Relaxed point defects in SrZnO2 (Pnma)

Each is one defect in a periodic cell, named by the atoms that it adds and removes. Nearby atoms may have rearranged, and its site needn't be the most stable one. Unless it was free, the lattice is the bulk crystal's, which may come from another functional.

One O vacancy (O47Sr24Zn24, charge +2), loosely relaxed in r2SCAN:
95
Lattice="-5.8171 -10.0105 0 5.8171 -10.0105 0 -5.8171 0 11.3333" pbc="T T T"
O -4.409 -10.847 0.443
O -4.408 -7.506 0.443
O 1.394 -14.207 0.462
O 1.419 -10.853 0.503
O 1.418 -7.5 0.504
O 1.394 -4.145 0.462
Zn -4.349 -9.177 1.311
Sr -0.996 -10.892 1.441
Sr -0.997 -7.464 1.442
Sr -1.149 -17.471 1.476
Sr -1.092 -14.162 1.483
Zn 1.749 -12.563 1.471
Zn -4.08 -12.509 1.495
Zn 1.753 -9.177 1.49
Zn -4.079 -5.843 1.495
Zn 1.749 -5.79 1.471
Sr -1.092 -4.189 1.483
Sr -1.15 -0.884 1.476
O -2.588 -15.802 2.733
O -2.594 -12.372 2.739
O 3.255 -9.177 2.741
O -2.593 -5.981 2.738
O -2.589 -2.552 2.734
O 0.312 -15.859 2.926
O -5.505 -12.505 2.926
O 0.324 -12.517 2.928
O 0.209 -9.177 2.889
O 0.324 -5.837 2.927
O -5.325 -9.177 2.966
Sr 1.903 -10.902 4.126
Sr 1.902 -7.451 4.127
Zn -1.162 -15.803 4.187
Sr -4.007 -14.17 4.186
Zn -1.169 -12.476 4.183
Zn -6.935 -9.177 4.17
Zn -1.168 -5.879 4.184
Sr -4.007 -4.184 4.186
Zn -1.162 -2.551 4.187
Sr -4.054 -10.908 4.3
Sr -4.053 -7.445 4.301
Zn -0.675 -9.177 4.606
O -1.473 -17.519 5.16
O -1.524 -14.149 5.188
O -7.29 -10.845 5.16
O -1.568 -10.811 5.192
O -1.567 -7.542 5.193
O -1.524 -4.206 5.189
O 1.146 -9.177 5.943
O -4.295 -15.856 6.095
O -4.295 -2.497 6.094
O -4.337 -12.513 6.159
O -4.369 -9.177 6.166
O -4.336 -5.84 6.158
Zn -4.692 -17.506 7.092
Zn 1.126 -10.859 7.093
Sr -7.546 -9.177 7.146
Sr -1.799 -15.849 7.152
Zn -4.638 -14.202 7.151
Sr -7.617 -12.514 7.152
Sr -1.826 -12.521 7.163
Zn -4.654 -10.85 7.2
Sr -1.907 -9.177 7.229
Zn -4.654 -7.503 7.199
Sr -1.827 -5.833 7.165
Zn -4.637 -4.151 7.151
O -6.122 -14.193 8.406
O -6.139 -10.833 8.441
O -0.323 -10.844 8.393
O -6.14 -7.52 8.441
O -0.323 -7.51 8.392
O -6.121 -4.16 8.406
O -3.225 -17.559 8.51
O -9.042 -10.804 8.512
O -3.211 -14.198 8.589
O -3.228 -10.846 8.625
O -3.228 -7.508 8.625
O -3.211 -4.155 8.589
Sr -4.728 -19.186 9.736
Sr -4.715 -15.855 9.83
Sr -4.716 -12.525 9.845
Zn -7.593 -10.838 9.845
Zn -7.594 -7.516 9.845
Sr -4.715 -5.829 9.844
Sr -4.714 -2.499 9.829
Zn -7.543 -14.182 9.851
Zn -1.726 -14.183 9.851
Zn -1.725 -10.848 9.864
Sr -4.723 -9.177 9.871
Zn -1.724 -7.504 9.864
O -7.213 -15.848 10.882
O -7.213 -12.503 10.861
O -1.396 -12.517 10.881
O -7.274 -9.177 10.921
O -1.364 -9.176 10.887
O -7.213 -5.851 10.862
